Relaxed structures: Fm-3m CdF2(111) on F-43m AlP(111)A

4 cells of CdF2(111) on 4 of AlP(111)A, with [1-10] along [10-1]; the film is strained by +1.6% and +1.6% in the plane and −1.8% along its normal. The learned potential PET-MAD placed the film on the substrate, for up to three pairs of terminations. DFT then relaxed up to 6 Å on each side of the interface, with the rest of the substrate held and the rest of the film rigid, and the same atoms of each slab alone.

The interface (28 Al, 24 Cd, 48 F and 28 P atoms), relaxed in r2SCAN+rVV10:
128
Lattice="7.7267 0 0 3.8633 6.6915 0 0 0 53.76" pbc="T T F"
P 3.901 2.259 7.323
P 7.685 2.257 7.322
P 5.793 5.533 7.321
Al 0.399 0.234 8.315
Al 3.464 0.234 8.315
Al 1.93 2.893 8.315
Al 5.794 3.351 8.282
P 9.658 3.374 10.633
P 7.748 6.683 10.634
P 11.57 6.683 10.632
P 5.795 3.35 10.66
Al 1.931 1.119 11.428
Al 5.796 1.139 11.421
Al 3.88 4.456 11.421
Al 7.71 4.455 11.421
P 1.932 1.115 13.794
P 5.795 1.115 13.794
P 3.863 4.461 13.794
P 7.727 4.461 13.794
Al 3.863 2.231 14.583
Al 7.727 2.231 14.583
Al 5.795 5.576 14.583
Al 9.658 5.576 14.583
P 3.863 2.231 16.948
P 7.727 2.231 16.948
P 5.795 5.576 16.948
P 9.658 5.576 16.948
Al 0 0 17.737
Al 3.863 0 17.737
Al 1.932 3.346 17.737
Al 5.795 3.346 17.737
P 0 0 20.103
P 3.863 0 20.103
P 1.932 3.346 20.103
P 5.795 3.346 20.103
Al 1.932 1.115 20.892
Al 5.795 1.115 20.892
Al 3.863 4.461 20.892
Al 7.727 4.461 20.892
P 7.727 4.478 23.239
P 1.93 1.128 23.265
P 5.798 1.129 23.265
P 3.864 4.441 23.267
Al 7.727 2.262 24.045
Al 5.794 5.582 24.028
Al 9.66 5.582 24.027
Al 3.864 2.214 24.109
P 7.728 2.315 26.42
P 5.784 5.574 26.385
P 9.673 5.574 26.384
P 3.864 2.098 26.487
Al 7.728 0.044 27.01
Al 1.992 3.352 27.193
Al 5.737 3.352 27.194
Al 7.728 6.473 27.435
F 7.727 4.921 28.455
F 2.079 3.311 28.971
F 5.65 3.31 28.972
F 3.867 0.546 29.081
P 7.73 0.098 29.316
Cd 1.935 1.219 30.379
Cd 5.799 1.22 30.379
Cd 3.867 4.586 30.395
Cd 7.731 4.537 30.547
F 3.867 2.407 31.012
F 7.731 2.534 31.262
F 5.99 5.58 31.258
F 9.47 5.581 31.259
F 1.977 1.253 32.673
F 5.758 1.253 32.673
F 3.867 4.565 32.704
F 7.731 4.572 32.957
Cd 7.731 2.349 33.519
Cd 3.868 2.358 33.483
Cd 5.802 5.699 33.513
Cd 9.659 5.699 33.514
F 7.73 0.132 34.217
F 3.867 0.166 34.253
F 5.76 3.441 34.254
F 9.702 3.44 34.254
F 3.868 2.353 35.789
F 7.731 2.353 35.789
F 5.799 5.699 35.789
F 9.663 5.699 35.789
Cd 3.867 0.123 36.539
Cd 7.731 0.123 36.539
Cd 5.799 3.468 36.539
Cd 9.662 3.468 36.539
F 1.936 1.238 37.291
F 5.799 1.238 37.291
F 3.867 4.584 37.291
F 7.731 4.584 37.291
F 3.868 0.123 38.838
F 7.731 0.123 38.838
F 5.799 3.469 38.838
F 9.663 3.469 38.838
Cd 1.936 1.238 39.589
Cd 5.799 1.238 39.589
Cd 3.867 4.584 39.589
Cd 7.731 4.584 39.589
F 3.867 2.353 40.341
F 7.731 2.353 40.341
F 5.799 5.699 40.341
F 9.662 5.699 40.341
F 1.936 1.238 41.873
F 5.8 1.238 41.873
F 3.868 4.584 41.873
F 7.731 4.584 41.873
Cd 3.869 2.353 42.63
Cd 7.732 2.353 42.63
Cd 5.801 5.699 42.63
Cd 9.664 5.699 42.63
F 3.87 0.122 43.365
F 7.733 0.122 43.365
F 5.801 3.467 43.365
F 9.665 3.467 43.365
F 3.869 2.351 44.908
F 7.732 2.351 44.908
F 5.8 5.697 44.908
F 9.664 5.697 44.908
Cd 3.871 0.12 45.674
Cd 7.734 0.12 45.674
Cd 5.802 3.466 45.674
Cd 9.666 3.466 45.674
F 1.937 1.233 46.415
F 5.8 1.233 46.415
F 3.868 4.579 46.415
F 7.732 4.579 46.415

The strained slab of Fm-3m CdF2(111) alone (24 Cd and 48 F atoms), relaxed in r2SCAN+rVV10:
72
Lattice="7.7267 0 0 3.8633 6.6915 0 0 0 30.24" pbc="T T F"
F 3.87 0.136 6.783
F 7.733 0.138 6.784
F 5.802 3.483 6.783
F 9.666 3.484 6.783
Cd 1.939 1.253 7.526
Cd 5.802 1.252 7.526
Cd 3.871 4.598 7.526
Cd 7.734 4.598 7.526
F 3.868 2.367 8.268
F 7.733 2.367 8.268
F 5.802 5.714 8.268
F 9.666 5.714 8.268
F 1.938 1.252 9.817
F 5.801 1.253 9.817
F 3.869 4.597 9.818
F 7.733 4.598 9.818
Cd 3.87 2.367 10.56
Cd 7.733 2.367 10.56
Cd 5.801 5.713 10.56
Cd 9.665 5.713 10.56
F 3.869 0.136 11.304
F 7.732 0.137 11.304
F 5.801 3.482 11.304
F 9.665 3.483 11.303
F 3.869 2.367 12.844
F 7.732 2.367 12.844
F 5.801 5.713 12.844
F 9.664 5.713 12.844
Cd 3.869 0.136 13.595
Cd 7.732 0.136 13.595
Cd 5.8 3.482 13.595
Cd 9.664 3.482 13.595
F 1.937 1.252 14.347
F 5.801 1.252 14.347
F 3.869 4.598 14.347
F 7.732 4.598 14.347
F 3.869 0.137 15.894
F 7.732 0.137 15.894
F 5.801 3.482 15.894
F 9.664 3.482 15.894
Cd 1.937 1.252 16.645
Cd 5.8 1.252 16.645
Cd 3.869 4.597 16.645
Cd 7.732 4.597 16.645
F 3.869 2.367 17.397
F 7.732 2.367 17.397
F 5.801 5.713 17.397
F 9.664 5.713 17.397
F 1.938 1.252 18.929
F 5.801 1.252 18.929
F 3.869 4.598 18.929
F 7.733 4.598 18.929
Cd 3.87 2.367 19.686
Cd 7.734 2.367 19.686
Cd 5.802 5.713 19.686
Cd 9.665 5.713 19.686
F 3.871 0.136 20.421
F 7.734 0.136 20.421
F 5.803 3.481 20.421
F 9.666 3.481 20.421
F 3.87 2.365 21.964
F 7.733 2.365 21.964
F 5.801 5.711 21.964
F 9.665 5.711 21.964
Cd 3.872 0.134 22.73
Cd 7.735 0.134 22.73
Cd 5.804 3.479 22.73
Cd 9.667 3.479 22.73
F 1.938 1.247 23.471
F 5.801 1.247 23.471
F 3.87 4.593 23.471
F 7.733 4.593 23.471

The interface (28 Al, 24 Cd, 48 F and 28 P atoms), relaxed in r2SCAN+rVV10:
128
Lattice="7.7267 0 0 3.8633 6.6915 0 0 0 51.84" pbc="T T F"
Al 1.931 1.122 6.55
P 9.656 5.578 7.278
P 3.769 2.178 7.448
P 7.817 2.179 7.444
P 5.795 5.691 7.445
Al 5.792 3.353 7.967
Al 9.657 3.514 8.323
Al 7.87 6.611 8.324
Al 11.445 6.611 8.322
P 5.795 3.346 10.436
P 9.659 3.352 10.662
P 7.732 6.688 10.663
P 11.585 6.688 10.662
Al 1.932 1.115 11.386
Al 5.795 1.115 11.386
Al 3.863 4.461 11.386
Al 7.727 4.461 11.386
P 1.932 1.115 13.752
P 5.795 1.115 13.752
P 3.863 4.461 13.752
P 7.727 4.461 13.752
Al 3.863 2.231 14.54
Al 7.727 2.231 14.54
Al 5.795 5.576 14.54
Al 9.658 5.576 14.54
P 3.863 2.231 16.906
P 7.727 2.231 16.906
P 5.795 5.576 16.906
P 9.658 5.576 16.906
Al 0 0 17.695
Al 3.863 0 17.695
Al 1.932 3.346 17.695
Al 5.795 3.346 17.695
P 0 0 20.061
P 3.863 0 20.061
P 1.932 3.346 20.061
P 5.795 3.346 20.061
Al 1.932 1.115 20.849
Al 5.795 1.115 20.849
Al 3.863 4.461 20.849
Al 7.727 4.461 20.849
P 1.921 1.106 23.212
P 5.81 1.106 23.212
P 3.866 4.471 23.212
P 7.73 4.459 23.247
Al 3.866 2.227 23.921
Al 7.729 2.213 24.055
Al 5.785 5.58 24.054
Al 9.674 5.581 24.057
P 3.866 2.22 26.298
P 7.732 2.024 26.417
P 5.634 5.663 26.417
P 9.834 5.665 26.418
Al 5.9 3.392 26.73
Al 9.557 3.398 26.728
Al 7.734 6.562 26.728
F 3.868 0.012 28.54
F 1.95 3.33 28.54
F 5.785 3.329 28.541
F 3.87 6.691 29.11
Cd 7.732 2.163 29.27
Cd 5.742 5.604 29.262
Cd 9.722 5.606 29.26
Cd 3.867 2.225 29.387
F 7.73 4.455 29.942
F 2.045 1.174 30.069
F 5.691 1.174 30.069
F 3.868 4.33 30.066
F 7.731 2.222 31.538
F 5.797 5.572 31.534
F 9.667 5.572 31.533
F 3.868 2.225 31.704
Cd 1.932 1.107 32.346
Cd 5.803 1.106 32.346
Cd 3.868 4.46 32.345
Cd 7.732 4.456 32.295
F 5.83 3.357 33.065
F 9.633 3.357 33.065
F 3.868 6.685 33.062
F 7.731 6.652 33.065
F 1.937 1.109 34.612
F 5.8 1.109 34.612
F 3.868 4.455 34.612
F 7.732 4.455 34.612
Cd 1.936 3.34 35.363
Cd 5.8 3.34 35.363
Cd 3.868 6.686 35.363
Cd 7.731 6.686 35.363
F 3.868 2.225 36.115
F 7.732 2.225 36.115
F 5.8 5.571 36.115
F 9.663 5.571 36.115
F 1.937 3.34 37.662
F 5.8 3.34 37.662
F 3.868 6.686 37.662
F 7.732 6.686 37.662
Cd 3.868 2.225 38.413
Cd 7.731 2.225 38.413
Cd 5.8 5.571 38.413
Cd 9.663 5.571 38.413
F 1.937 1.109 39.165
F 5.8 1.109 39.165
F 3.868 4.455 39.165
F 7.732 4.455 39.165
F 3.869 2.224 40.697
F 7.732 2.224 40.697
F 5.8 5.57 40.697
F 9.664 5.57 40.697
Cd 1.938 1.109 41.454
Cd 5.801 1.109 41.454
Cd 3.87 4.455 41.454
Cd 7.733 4.455 41.454
F 1.939 3.341 42.189
F 5.802 3.341 42.189
F 3.87 6.687 42.189
F 7.734 6.687 42.189
F 1.938 1.112 43.732
F 5.801 1.112 43.732
F 3.869 4.457 43.732
F 7.733 4.457 43.732
Cd 1.94 3.343 44.498
Cd 5.803 3.343 44.498
Cd 3.871 6.689 44.498
Cd 7.735 6.689 44.498
F 3.869 2.229 45.239
F 7.732 2.229 45.239
F 5.801 5.575 45.239
F 9.664 5.575 45.239
